Relaxed structures from a DFT study of B in place of Al at the 180° domain wall on (21-30) in wurtzite AlN

They can include metastable forms and reference structures, such as a clean host or a free molecule. Learned potentials proposed many of the starting structures, and made any amorphous part.

The defect with the wall at one place (Al107BN108), relaxed in r2SCAN+rVV10:
216
Lattice="10.0516 0 0 0 8.0474 0 -0.0002 2.8696 26.946" pbc="T T T"
N 2.689 0.237 0.371
Al 4.592 0.249 0.375
N 7.715 0.237 0.369
Al 9.618 0.249 0.376
N 0.174 1.943 0.708
Al 2.078 1.93 0.709
N 5.2 1.943 0.706
Al 7.105 1.93 0.707
N 2.682 5.416 1.379
Al 4.593 5.42 1.385
N 7.708 5.416 1.377
Al 9.619 5.419 1.388
N 0.187 7.135 1.681
Al 2.064 7.128 1.67
N 5.213 7.134 1.678
Al 7.091 7.128 1.669
N 2.695 2.538 2.347
Al 4.578 2.537 2.34
N 7.721 2.538 2.345
Al 9.604 2.537 2.345
N 0.182 4.255 2.689
Al 2.066 4.26 2.678
N 5.209 4.255 2.681
Al 7.093 4.259 2.675
N 2.688 7.709 3.339
Al 4.579 7.712 3.342
N 7.714 7.709 3.337
Al 9.605 7.712 3.346
N 0.175 1.39 3.682
Al 2.067 1.386 3.678
N 5.201 1.389 3.674
Al 7.094 1.385 3.675
N 2.687 4.83 4.346
Al 4.578 4.831 4.343
N 7.715 4.83 4.342
Al 9.605 4.83 4.355
N 0.175 6.559 4.674
Al 2.068 6.559 4.669
N 5.2 6.558 4.666
Al 7.094 6.558 4.666
N 2.686 1.96 5.341
Al 4.578 1.96 5.336
N 7.713 1.959 5.337
Al 9.604 1.961 5.346
N 0.172 3.686 5.694
Al 2.064 3.685 5.68
N 5.199 3.684 5.673
Al 7.093 3.684 5.673
N 2.686 7.133 6.332
Al 4.578 7.131 6.328
N 7.712 7.131 6.329
Al 9.604 7.133 6.338
N 0.172 0.812 6.68
Al 2.064 0.81 6.67
N 5.198 0.808 6.662
Al 7.09 0.808 6.664
N 2.68 4.257 7.348
Al 4.576 4.257 7.335
N 7.713 4.256 7.338
Al 9.606 4.257 7.367
N 0.172 5.993 7.675
Al 2.061 5.989 7.663
N 5.198 5.984 7.657
Al 7.09 5.983 7.657
N 2.684 1.381 8.332
Al 4.575 1.382 8.321
N 7.707 1.378 8.326
Al 9.598 1.385 8.344
N 0.167 3.101 8.714
Al 2.057 3.1 8.676
N 5.192 3.105 8.66
Al 7.086 3.101 8.658
N 2.69 6.569 9.323
Al 4.574 6.556 9.321
N 7.717 6.56 9.318
Al 9.6 6.57 9.344
N 5.201 8.275 9.649
N 0.174 8.303 9.692
Al 2.056 8.288 9.671
Al 7.085 8.275 9.659
N 2.676 3.671 10.347
Al 4.557 3.681 10.326
N 7.719 3.672 10.319
Al 9.592 3.682 10.398
N 0.165 5.392 10.613
Al 2.072 5.395 10.606
N 5.188 5.389 10.607
Al 7.097 5.384 10.601
N 2.663 8.896 11.308
Al 4.571 8.887 11.278
N 7.71 8.865 11.291
Al 9.613 8.906 11.345
N 5.186 2.522 11.607
Al 7.089 2.506 11.607
Al 2.012 2.532 11.667
N 0.12 2.58 11.819
Al 0.277 5.931 12.371
N 2.172 5.982 12.356
Al 5.29 5.976 12.361
N 7.205 5.954 12.362
Al 7.803 7.649 12.686
N 9.703 7.629 12.692
Al 2.786 7.667 12.692
N 4.69 7.677 12.677
N 7.169 3.11 13.344
B 0.326 3.113 13.361
N 1.988 3.138 13.414
Al 5.29 3.115 13.357
N 9.783 4.615 13.607
N 4.635 4.811 13.646
Al 7.875 4.767 13.62
Al 2.753 4.813 13.652
Al 0.297 8.32 14.27
N 2.169 8.286 14.317
Al 5.314 8.294 14.303
N 7.205 8.303 14.311
N 9.792 2.08 14.477
Al 2.752 1.968 14.64
N 4.641 1.956 14.632
Al 7.875 1.98 14.589
Al 0.292 5.374 15.271
N 2.175 5.414 15.316
Al 5.319 5.402 15.291
N 7.222 5.399 15.273
Al 2.803 7.132 15.637
N 4.699 7.128 15.627
Al 7.827 7.127 15.619
N 9.721 7.132 15.589
Al 0.296 2.558 16.237
N 2.178 2.538 16.311
Al 5.318 2.526 16.284
N 7.22 2.525 16.267
Al 2.806 4.259 16.631
N 4.702 4.254 16.622
Al 7.826 4.255 16.615
N 9.715 4.263 16.619
Al 0.291 7.699 17.263
N 2.182 7.707 17.293
Al 5.318 7.701 17.288
N 7.209 7.699 17.283
Al 2.803 9.431 17.623
N 4.698 9.428 17.617
Al 7.829 9.428 17.602
N 9.722 9.435 17.567
Al 0.291 4.832 18.277
N 2.183 4.832 18.29
Al 5.316 4.829 18.285
N 7.207 4.828 18.278
Al 2.802 6.556 18.62
N 4.694 6.554 18.618
Al 7.829 6.553 18.613
N 9.721 6.56 18.605
Al 0.287 10.002 19.252
N 2.179 10.002 19.282
Al 5.317 10.002 19.279
N 7.211 10 19.27
Al 2.801 3.679 19.615
N 4.694 3.679 19.613
Al 7.829 3.679 19.607
N 9.72 3.679 19.603
Al 0.289 7.13 20.27
N 2.18 7.129 20.281
Al 5.314 7.128 20.279
N 7.206 7.127 20.275
Al 2.8 8.854 20.612
N 4.693 8.854 20.611
Al 7.827 8.854 20.604
N 9.719 8.858 20.595
Al 0.287 4.252 21.268
N 2.178 4.253 21.275
Al 5.313 4.253 21.274
N 7.205 4.253 21.269
Al 2.799 5.979 21.609
N 4.691 5.978 21.608
Al 7.826 5.978 21.605
N 9.718 5.979 21.601
Al 0.284 9.427 22.266
N 2.178 9.427 22.275
Al 5.311 9.427 22.275
N 7.205 9.426 22.27
Al 2.8 3.106 22.602
N 4.691 3.107 22.605
Al 7.826 3.106 22.599
N 9.716 3.107 22.6
N 2.177 6.549 23.271
N 7.203 6.549 23.267
Al 0.285 6.552 23.265
Al 5.311 6.552 23.269
Al 2.799 8.274 23.601
N 4.691 8.277 23.606
Al 7.825 8.274 23.598
N 9.716 8.278 23.6
Al 0.286 3.678 24.268
N 2.17 3.682 24.264
Al 5.312 3.678 24.271
N 7.196 3.682 24.261
Al 2.8 5.401 24.605
N 4.683 5.399 24.599
Al 7.827 5.401 24.603
N 9.709 5.4 24.597
Al 0.288 8.857 25.272
N 2.165 8.85 25.266
Al 5.314 8.858 25.275
N 7.192 8.85 25.264
Al 2.785 10.565 25.56
N 4.696 10.568 25.567
Al 7.812 10.565 25.558
N 9.722 10.568 25.567
Al 0.274 6.008 26.237
N 2.178 5.994 26.239
Al 5.3 6.008 26.237
N 7.205 5.995 26.238
Al 2.786 7.689 26.57
N 4.689 7.701 26.574
Al 7.813 7.689 26.569
N 9.717 7.702 26.575

The defect with the wall at one place (Al107BN108), relaxed in r2SCAN+rVV10:
216
Lattice="10.0516 0 0 0 8.0474 0 -0.0002 2.8696 26.946" pbc="T T T"
N 2.688 0.237 0.371
Al 4.592 0.249 0.375
N 7.715 0.236 0.37
Al 9.618 0.248 0.376
N 0.174 1.943 0.708
Al 2.078 1.93 0.709
N 5.2 1.943 0.706
Al 7.105 1.93 0.708
N 2.682 5.416 1.379
Al 4.593 5.42 1.385
N 7.709 5.416 1.377
Al 9.619 5.419 1.387
N 0.187 7.135 1.681
Al 2.065 7.127 1.671
N 5.213 7.134 1.679
Al 7.091 7.127 1.67
N 2.696 2.538 2.347
Al 4.579 2.537 2.341
N 7.722 2.538 2.346
Al 9.605 2.537 2.345
N 0.183 4.255 2.688
Al 2.067 4.259 2.677
N 5.21 4.255 2.681
Al 7.094 4.259 2.675
N 2.689 7.708 3.339
Al 4.58 7.711 3.343
N 7.715 7.708 3.339
Al 9.606 7.711 3.347
N 0.176 1.389 3.682
Al 2.069 1.385 3.678
N 5.203 1.388 3.675
Al 7.095 1.385 3.677
N 2.688 4.83 4.345
Al 4.58 4.831 4.343
N 7.716 4.83 4.342
Al 9.607 4.83 4.354
N 0.176 6.559 4.675
Al 2.07 6.558 4.67
N 5.202 6.557 4.669
Al 7.096 6.557 4.669
N 2.688 1.959 5.341
Al 4.58 1.958 5.337
N 7.715 1.958 5.339
Al 9.606 1.96 5.347
N 0.175 3.685 5.691
Al 2.067 3.684 5.678
N 5.202 3.683 5.671
Al 7.095 3.684 5.673
N 2.688 7.132 6.333
Al 4.581 7.13 6.332
N 7.714 7.13 6.334
Al 9.606 7.133 6.339
N 0.174 0.812 6.681
Al 2.067 0.81 6.671
N 5.201 0.808 6.666
Al 7.092 0.807 6.667
N 2.683 4.256 7.343
Al 4.578 4.255 7.332
N 7.717 4.255 7.335
Al 9.608 4.257 7.362
N 0.174 5.991 7.675
Al 2.066 5.987 7.665
N 5.202 5.979 7.66
Al 7.095 5.98 7.665
N 2.687 1.383 8.332
Al 4.58 1.38 8.329
N 7.71 1.38 8.33
Al 9.602 1.385 8.347
N 0.172 3.103 8.708
Al 2.062 3.105 8.673
N 5.197 3.107 8.658
Al 7.089 3.107 8.659
N 2.69 6.561 9.325
Al 4.584 6.552 9.321
N 7.713 6.55 9.329
Al 9.605 6.571 9.339
N 0.172 8.307 9.696
Al 2.064 8.287 9.664
N 5.197 8.275 9.656
Al 7.089 8.273 9.654
N 2.679 3.674 10.343
Al 4.566 3.672 10.323
N 7.72 3.677 10.319
Al 9.601 3.672 10.389
N 0.19 5.395 10.633
Al 2.061 5.401 10.642
N 5.21 5.392 10.649
Al 7.097 5.394 10.663
N 7.724 8.845 11.315
N 2.683 8.878 11.328
Al 4.565 8.854 11.322
Al 9.596 8.882 11.382
N 5.184 2.509 11.601
Al 7.094 2.506 11.598
Al 2.014 2.534 11.655
N 0.116 2.576 11.81
Al 9.663 5.948 12.284
N 2.673 6 12.271
Al 4.571 5.997 12.278
N 7.758 5.975 12.296
N 0.177 7.662 12.613
Al 2.074 7.688 12.605
N 5.209 7.681 12.604
Al 7.118 7.666 12.606
Al 5.29 3.116 13.346
N 7.162 3.103 13.337
B 0.327 3.119 13.352
N 1.98 3.13 13.404
N 9.799 4.599 13.616
Al 7.865 4.736 13.665
Al 2.725 4.793 13.678
N 4.633 4.784 13.676
Al 0.278 8.338 14.323
N 2.18 8.297 14.347
Al 5.3 8.303 14.347
N 7.222 8.311 14.34
N 9.782 2.086 14.479
Al 2.757 1.966 14.635
N 4.638 1.959 14.629
Al 7.875 1.974 14.586
Al 0.289 5.374 15.256
N 2.161 5.421 15.315
Al 5.315 5.4 15.282
N 7.209 5.401 15.276
Al 2.802 7.135 15.63
N 4.689 7.121 15.63
Al 7.825 7.127 15.613
N 9.709 7.123 15.587
Al 0.293 2.567 16.237
N 2.175 2.545 16.306
Al 5.314 2.534 16.283
N 7.216 2.53 16.264
Al 2.803 4.263 16.631
N 4.697 4.258 16.625
Al 7.822 4.256 16.621
N 9.709 4.27 16.617
Al 0.288 7.697 17.263
N 2.177 7.706 17.291
Al 5.315 7.699 17.291
N 7.205 7.697 17.282
Al 2.798 9.432 17.617
N 4.695 9.428 17.612
Al 7.824 9.428 17.597
N 9.719 9.435 17.561
Al 0.287 4.834 18.275
N 2.179 4.834 18.289
Al 5.312 4.83 18.286
N 7.202 4.83 18.281
Al 2.798 6.559 18.62
N 4.69 6.555 18.62
Al 7.825 6.555 18.613
N 9.717 6.561 18.605
Al 0.283 10.002 19.248
N 2.175 10.002 19.279
Al 5.314 10.002 19.276
N 7.207 10 19.267
Al 2.797 3.68 19.613
N 4.69 3.679 19.613
Al 7.825 3.679 19.606
N 9.716 3.679 19.601
Al 0.285 7.131 20.27
N 2.176 7.13 20.281
Al 5.311 7.129 20.28
N 7.203 7.128 20.276
Al 2.796 8.856 20.61
N 4.69 8.856 20.609
Al 7.824 8.855 20.603
N 9.716 8.859 20.593
Al 0.284 4.252 21.266
N 2.176 4.254 21.274
Al 5.31 4.253 21.274
N 7.202 4.253 21.269
Al 2.797 5.979 21.608
N 4.689 5.979 21.608
Al 7.823 5.978 21.605
N 9.715 5.979 21.601
Al 0.281 9.428 22.264
N 2.175 9.428 22.273
Al 5.308 9.427 22.274
N 7.203 9.427 22.269
Al 2.797 3.106 22.602
N 4.688 3.107 22.604
Al 7.824 3.106 22.599
N 9.714 3.107 22.599
N 2.175 6.55 23.27
N 7.201 6.549 23.268
Al 0.283 6.552 23.265
Al 5.309 6.553 23.269
Al 2.797 8.274 23.6
N 4.689 8.277 23.605
Al 7.823 8.274 23.597
N 9.715 8.278 23.599
Al 0.285 3.678 24.267
N 2.168 3.683 24.264
Al 5.311 3.678 24.27
N 7.195 3.682 24.262
Al 2.799 5.401 24.604
N 4.682 5.399 24.599
Al 7.825 5.401 24.602
N 9.708 5.4 24.597
Al 0.287 8.857 25.271
N 2.164 8.851 25.265
Al 5.313 8.858 25.274
N 7.191 8.851 25.263
Al 2.784 10.565 25.56
N 4.695 10.568 25.567
Al 7.811 10.565 25.559
N 9.721 10.569 25.566
Al 0.273 6.008 26.236
N 2.178 5.995 26.239
Al 5.3 6.008 26.237
N 7.204 5.995 26.238
Al 2.785 7.689 26.569
N 4.689 7.701 26.573
Al 7.813 7.689 26.568
N 9.716 7.702 26.574

The defect with the wall at one place (Al107BN108), relaxed in r2SCAN+rVV10:
216
Lattice="10.0516 0 0 0 8.0474 0 -0.0002 2.8696 26.946" pbc="T T T"
N 2.689 0.236 0.373
Al 4.593 0.248 0.377
N 7.716 0.236 0.372
Al 9.619 0.248 0.378
N 0.175 1.943 0.709
Al 2.079 1.93 0.71
N 5.201 1.942 0.707
Al 7.106 1.93 0.709
N 2.683 5.415 1.38
Al 4.594 5.418 1.387
N 7.71 5.415 1.379
Al 9.621 5.418 1.389
N 0.188 7.133 1.682
Al 2.066 7.126 1.672
N 5.215 7.133 1.68
Al 7.092 7.126 1.671
N 2.697 2.536 2.348
Al 4.58 2.535 2.342
N 7.724 2.537 2.346
Al 9.606 2.535 2.346
N 0.185 4.254 2.689
Al 2.069 4.257 2.679
N 5.211 4.253 2.683
Al 7.095 4.258 2.676
N 2.691 7.706 3.341
Al 4.582 7.709 3.345
N 7.717 7.706 3.339
Al 9.608 7.709 3.349
N 0.179 1.387 3.682
Al 2.071 1.383 3.679
N 5.205 1.386 3.675
Al 7.097 1.383 3.676
N 2.691 4.826 4.346
Al 4.582 4.828 4.346
N 7.718 4.827 4.342
Al 9.609 4.827 4.355
N 0.178 6.556 4.677
Al 2.072 6.554 4.672
N 5.204 6.554 4.67
Al 7.098 6.555 4.669
N 2.691 1.955 5.341
Al 4.583 1.955 5.338
N 7.718 1.956 5.337
Al 9.609 1.957 5.347
N 0.178 3.682 5.692
Al 2.07 3.68 5.68
N 5.204 3.68 5.675
Al 7.098 3.681 5.673
N 2.691 7.125 6.337
Al 4.583 7.126 6.334
N 7.717 7.127 6.332
Al 9.609 7.128 6.342
N 0.177 0.808 6.68
Al 2.069 0.804 6.67
N 5.205 0.804 6.665
Al 7.096 0.805 6.665
N 2.687 4.25 7.345
Al 4.581 4.252 7.338
N 7.719 4.254 7.334
Al 9.611 4.253 7.363
N 0.177 5.986 7.68
Al 2.068 5.979 7.67
N 5.204 5.978 7.664
Al 7.098 5.979 7.664
N 2.692 1.374 8.329
Al 4.582 1.375 8.327
N 7.716 1.38 8.325
Al 9.606 1.38 8.346
N 0.178 3.098 8.708
Al 2.069 3.095 8.676
N 5.201 3.099 8.664
Al 7.095 3.104 8.659
Al 4.583 6.55 9.328
N 2.69 6.551 9.334
N 7.718 6.557 9.324
Al 9.612 6.563 9.348
N 0.178 8.302 9.694
Al 2.069 8.28 9.662
N 5.202 8.277 9.657
Al 7.095 8.281 9.652
N 2.68 3.649 10.345
Al 4.584 3.661 10.33
N 7.721 3.681 10.309
Al 9.605 3.669 10.383
Al 2.073 5.384 10.65
N 5.199 5.391 10.649
Al 7.091 5.398 10.641
N 0.188 5.392 10.653
N 2.689 8.86 11.323
Al 4.583 8.852 11.324
N 7.731 8.855 11.308
Al 9.605 8.86 11.378
Al 7.143 2.533 11.648
Al 2.022 2.521 11.7
N 5.255 2.515 11.653
N 0.108 2.571 11.846
N 2.698 5.944 12.322
Al 9.605 5.915 12.322
Al 4.585 5.96 12.323
N 7.738 5.984 12.292
N 0.181 7.633 12.611
Al 2.09 7.663 12.599
N 5.199 7.675 12.604
Al 7.111 7.687 12.587
N 7.914 3.164 13.222
N 2.734 3.114 13.275
Al 4.608 3.129 13.269
B 9.568 3.131 13.266
N 0.097 4.604 13.573
Al 2.03 4.749 13.584
N 5.268 4.798 13.592
Al 7.174 4.808 13.592
Al 0.283 8.347 14.309
N 2.182 8.29 14.336
Al 5.316 8.295 14.346
N 7.223 8.319 14.326
N 9.77 2.066 14.509
Al 7.879 1.966 14.627
Al 2.805 1.922 14.674
N 4.707 1.931 14.676
Al 0.222 5.393 15.3
N 2.134 5.413 15.309
Al 5.329 5.415 15.337
N 7.236 5.434 15.337
Al 2.794 7.112 15.612
N 4.679 7.118 15.629
Al 7.836 7.15 15.618
N 9.71 7.151 15.595
Al 0.294 2.569 16.228
N 2.173 2.544 16.295
Al 5.329 2.539 16.292
N 7.215 2.55 16.269
Al 2.792 4.267 16.609
N 4.682 4.257 16.624
Al 7.83 4.267 16.63
N 9.704 4.263 16.634
Al 0.294 7.711 17.269
N 2.183 7.707 17.282
Al 5.31 7.71 17.291
N 7.202 7.717 17.284
Al 2.799 9.434 17.618
N 4.694 9.437 17.621
Al 7.828 9.441 17.605
N 9.722 9.446 17.566
Al 0.29 4.839 18.284
N 2.18 4.835 18.281
Al 5.307 4.834 18.29
N 7.197 4.836 18.289
Al 2.798 6.56 18.614
N 4.69 6.56 18.618
Al 7.821 6.564 18.611
N 9.716 6.567 18.604
Al 0.283 10.009 19.253
N 2.175 10.006 19.277
Al 5.313 10.007 19.282
N 7.208 10.01 19.272
Al 2.797 3.684 19.61
N 4.689 3.683 19.615
Al 7.825 3.688 19.613
N 9.716 3.686 19.607
Al 0.284 7.136 20.27
N 2.176 7.133 20.277
Al 5.311 7.133 20.28
N 7.203 7.134 20.276
Al 2.796 8.858 20.609
N 4.69 8.859 20.612
Al 7.824 8.86 20.605
N 9.716 8.864 20.595
Al 0.284 4.256 21.271
N 2.176 4.257 21.272
Al 5.31 4.257 21.277
N 7.202 4.258 21.274
Al 2.796 5.982 21.607
N 4.689 5.983 21.608
Al 7.823 5.984 21.606
N 9.715 5.984 21.602
Al 0.282 9.431 22.267
N 2.175 9.43 22.273
Al 5.308 9.43 22.277
N 7.203 9.431 22.271
Al 2.798 3.109 22.602
N 4.688 3.11 22.606
Al 7.824 3.11 22.602
N 9.714 3.111 22.602
Al 0.283 6.555 23.266
N 2.175 6.552 23.27
Al 5.309 6.555 23.27
N 7.202 6.553 23.269
Al 2.797 8.277 23.601
N 4.689 8.28 23.607
Al 7.824 8.277 23.599
N 9.715 8.281 23.601
Al 0.285 3.68 24.27
N 2.169 3.684 24.264
Al 5.311 3.68 24.273
N 7.195 3.684 24.265
Al 2.799 5.403 24.604
N 4.682 5.402 24.6
Al 7.826 5.403 24.604
N 9.708 5.402 24.598
Al 0.288 8.859 25.273
N 2.165 8.852 25.266
Al 5.314 8.859 25.276
N 7.192 8.852 25.265
Al 2.785 10.566 25.561
N 4.696 10.569 25.569
Al 7.812 10.567 25.561
N 9.722 10.57 25.568
Al 0.274 6.008 26.238
N 2.178 5.995 26.24
Al 5.3 6.009 26.238
N 7.205 5.996 26.239
Al 2.786 7.689 26.57
N 4.69 7.702 26.575
Al 7.813 7.69 26.57
N 9.717 7.702 26.575

The defect with the wall at one place (Al107BN108), relaxed in r2SCAN+rVV10:
216
Lattice="10.0516 0 0 0 8.0474 0 -0.0002 2.8696 26.946" pbc="T T T"
N 2.689 0.237 0.371
Al 4.592 0.248 0.375
N 7.716 0.237 0.373
Al 9.619 0.248 0.378
N 0.175 1.942 0.709
Al 2.08 1.93 0.709
N 5.201 1.941 0.706
Al 7.106 1.93 0.71
N 2.684 5.416 1.379
Al 4.595 5.419 1.385
N 7.711 5.417 1.38
Al 9.621 5.419 1.389
N 0.19 7.134 1.682
Al 2.067 7.127 1.671
N 5.215 7.133 1.678
Al 7.093 7.127 1.671
N 2.699 2.538 2.346
Al 4.582 2.536 2.341
N 7.725 2.538 2.347
Al 9.608 2.536 2.345
N 0.187 4.255 2.688
Al 2.071 4.259 2.677
N 5.213 4.254 2.681
Al 7.097 4.259 2.677
N 2.694 7.708 3.339
Al 4.585 7.71 3.343
N 7.72 7.708 3.339
Al 9.611 7.711 3.348
N 0.182 1.389 3.681
Al 2.074 1.385 3.678
N 5.208 1.387 3.674
Al 7.1 1.385 3.677
N 2.695 4.829 4.344
Al 4.586 4.83 4.344
N 7.722 4.829 4.344
Al 9.613 4.83 4.354
N 0.183 6.558 4.675
Al 2.076 6.557 4.67
N 5.209 6.557 4.668
Al 7.103 6.557 4.669
N 2.696 1.958 5.338
Al 4.588 1.958 5.337
N 7.723 1.958 5.338
Al 9.614 1.959 5.346
N 0.183 3.684 5.69
Al 2.075 3.683 5.677
N 5.21 3.683 5.673
Al 7.103 3.683 5.675
N 2.697 7.13 6.332
Al 4.589 7.13 6.331
N 7.723 7.131 6.332
Al 9.615 7.132 6.34
N 0.184 0.811 6.679
Al 2.076 0.808 6.668
N 5.211 0.808 6.664
Al 7.103 0.808 6.667
N 2.695 4.255 7.34
Al 4.589 4.256 7.335
N 7.726 4.255 7.338
Al 9.618 4.256 7.36
N 0.185 5.989 7.675
Al 2.076 5.983 7.664
N 5.212 5.982 7.659
Al 7.105 5.982 7.663
N 2.7 1.381 8.327
Al 4.591 1.381 8.325
N 7.724 1.383 8.329
Al 9.614 1.385 8.344
N 0.186 3.104 8.705
Al 2.079 3.103 8.671
N 5.211 3.105 8.661
Al 7.104 3.107 8.667
N 2.7 6.558 9.324
Al 4.591 6.555 9.32
N 7.727 6.559 9.322
Al 9.619 6.566 9.34
N 0.188 8.302 9.689
Al 2.079 8.284 9.66
N 5.212 8.28 9.654
Al 7.105 8.282 9.658
N 2.695 3.667 10.337
Al 4.601 3.67 10.33
N 7.732 3.685 10.323
Al 9.617 3.678 10.381
N 0.198 5.404 10.649
Al 2.083 5.401 10.644
N 5.211 5.403 10.642
Al 7.101 5.406 10.645
N 7.733 8.845 11.317
N 2.692 8.861 11.32
Al 4.597 8.86 11.313
Al 9.617 8.863 11.364
N 5.26 2.524 11.649
Al 2.046 2.531 11.672
Al 7.165 2.531 11.664
N 0.122 2.576 11.826
Al 9.615 5.92 12.318
N 2.705 5.965 12.313
Al 4.599 5.961 12.314
N 7.742 5.984 12.298
N 0.201 7.65 12.646
Al 2.08 7.687 12.641
N 5.212 7.689 12.631
Al 7.096 7.694 12.639
N 2.749 3.103 13.292
Al 4.612 3.107 13.299
N 7.952 3.108 13.298
B 9.615 3.106 13.295
N 0.109 4.611 13.56
Al 2.049 4.771 13.566
N 5.271 4.795 13.577
Al 7.196 4.794 13.592
Al 9.618 8.357 14.229
N 2.683 8.321 14.265
Al 4.6 8.322 14.26
N 7.727 8.306 14.256
N 0.111 2.09 14.441
Al 2.044 1.966 14.547
N 5.269 1.952 14.571
Al 7.186 1.969 14.578
Al 0.231 5.385 15.294
N 2.134 5.406 15.3
Al 5.325 5.415 15.32
N 7.225 5.419 15.338
Al 2.771 7.091 15.649
N 9.735 7.121 15.625
N 4.68 7.097 15.651
Al 7.829 7.113 15.661
N 2.135 2.536 16.304
Al 5.317 2.544 16.324
Al 0.224 2.568 16.276
N 7.223 2.554 16.339
Al 2.78 4.245 16.595
N 4.666 4.252 16.612
Al 7.824 4.262 16.639
N 9.689 4.271 16.637
Al 0.287 7.702 17.274
N 2.166 7.705 17.288
Al 5.303 7.706 17.281
N 7.189 7.713 17.292
Al 2.781 9.433 17.599
N 4.671 9.429 17.61
Al 7.821 9.43 17.624
N 9.703 9.428 17.589
Al 0.283 4.838 18.287
N 2.173 4.83 18.272
Al 5.295 4.833 18.283
N 7.185 4.838 18.294
Al 2.791 6.555 18.616
N 4.681 6.559 18.617
Al 7.813 6.559 18.623
N 9.706 6.563 18.613
Al 0.278 10.003 19.264
N 2.168 10 19.272
Al 5.3 10.001 19.279
N 7.193 10.002 19.285
Al 2.787 3.679 19.604
N 4.679 3.679 19.609
Al 7.812 3.682 19.614
N 9.707 3.681 19.607
Al 0.277 7.132 20.276
N 2.168 7.128 20.277
Al 5.303 7.13 20.28
N 7.194 7.132 20.284
Al 2.788 8.855 20.606
N 4.68 8.855 20.611
Al 7.816 8.857 20.615
N 9.708 8.859 20.603
Al 0.277 4.253 21.271
N 2.168 4.253 21.269
Al 5.302 4.253 21.273
N 7.194 4.255 21.277
Al 2.79 5.978 21.606
N 4.682 5.979 21.608
Al 7.816 5.98 21.61
N 9.708 5.98 21.606
Al 0.276 9.428 22.272
N 2.17 9.427 22.272
Al 5.301 9.427 22.276
N 7.196 9.428 22.278
Al 2.792 3.106 22.599
N 4.682 3.107 22.604
Al 7.818 3.107 22.604
N 9.708 3.108 22.604
N 2.17 6.549 23.269
Al 0.278 6.553 23.268
Al 5.304 6.552 23.27
N 7.196 6.55 23.272
Al 2.793 8.274 23.6
N 4.684 8.277 23.606
Al 7.819 8.274 23.603
N 9.71 8.277 23.604
Al 0.281 3.678 24.27
N 2.165 3.682 24.263
Al 5.307 3.678 24.27
N 7.191 3.683 24.266
Al 2.796 5.401 24.604
N 4.679 5.399 24.6
Al 7.822 5.401 24.606
N 9.705 5.4 24.6
Al 0.285 8.857 25.274
N 2.163 8.851 25.266
Al 5.311 8.857 25.275
N 7.189 8.851 25.268
Al 2.783 10.565 25.56
N 4.693 10.567 25.567
Al 7.809 10.566 25.562
N 9.72 10.568 25.568
Al 0.273 6.007 26.238
N 2.176 5.995 26.239
Al 5.299 6.007 26.238
N 7.203 5.996 26.241
Al 2.785 7.689 26.57
N 4.688 7.7 26.574
Al 7.812 7.689 26.572
N 9.716 7.701 26.576
